Crystal record: Li2Zn3Te4 (P-43m)

This crystal was derived from Na2Zn3Te4 (P-43m; itself a randomly generated crystal) by replacing Na by Li.

PBEsol: plane-wave DFT (VASP), gave the structure
SevenNet-0: machine-learned potential, relaxed for itself

Spin-orbit coupling is left out of the properties listed below, though the crystal holds Te.

Property | Method and value
Band gap (eV) | PBEsol gives 1.37
Formation energy (eV/atom) | PBEsol gives −0.578, SevenNet-0 gives −0.661
Volume per atom (Å³) | PBEsol gives 25.98, SevenNet-0 gives 27.55
Mean static permittivity | PBEsol gives 10.7
Bulk modulus (GPa) | PBEsol gives 37, SevenNet-0 gives 32
Harmonic-mean electron mass (m_e) | PBEsol gives 0.114
Harmonic-mean hole mass (m_e) | PBEsol gives 0.24
Mean electronic permittivity | PBEsol gives 7.90
Shear modulus (GPa) | PBEsol gives 18, SevenNet-0 gives 13

In PBEsol the gap is direct; the valence edge is mainly Te p; the conduction edge is mainly Zn s and Te s.

At 0 K, PBEsol finds no imaginary vibration at the zone centre.

data_Li2Zn3Te4
_symmetry_space_group_name_H-M 'P-43m'
_symmetry_Int_Tables_number 215
_cell_length_a 6.161
_cell_length_b 6.161
_cell_length_c 6.161
_cell_angle_alpha 90
_cell_angle_beta 90
_cell_angle_gamma 90
loop_
_atom_site_label
_atom_site_fract_x
_atom_site_fract_y
_atom_site_fract_z
Li1 0.5 0.5 0.5
Li2 0 0 0
Zn1 0 0 0.5
Te1 0.2515 0.2515 0.7485

Li has 4 Te at 2.65 to 2.68 Å; Zn has 4 Te at 2.67 Å.

Computing times, on virtual CPUs of a shared server
Method | k-points | One run
PBEsol (VASP) | 4×4×4 | 65 s on 1 CPU
SevenNet-0 | n/a | under 1 s on 1 CPU
One run is the wall time to compute the 9-atom cell from scratch, at fixed geometry with those k-points, plus any analysis of its bands, orbitals and charges, which differs between methods.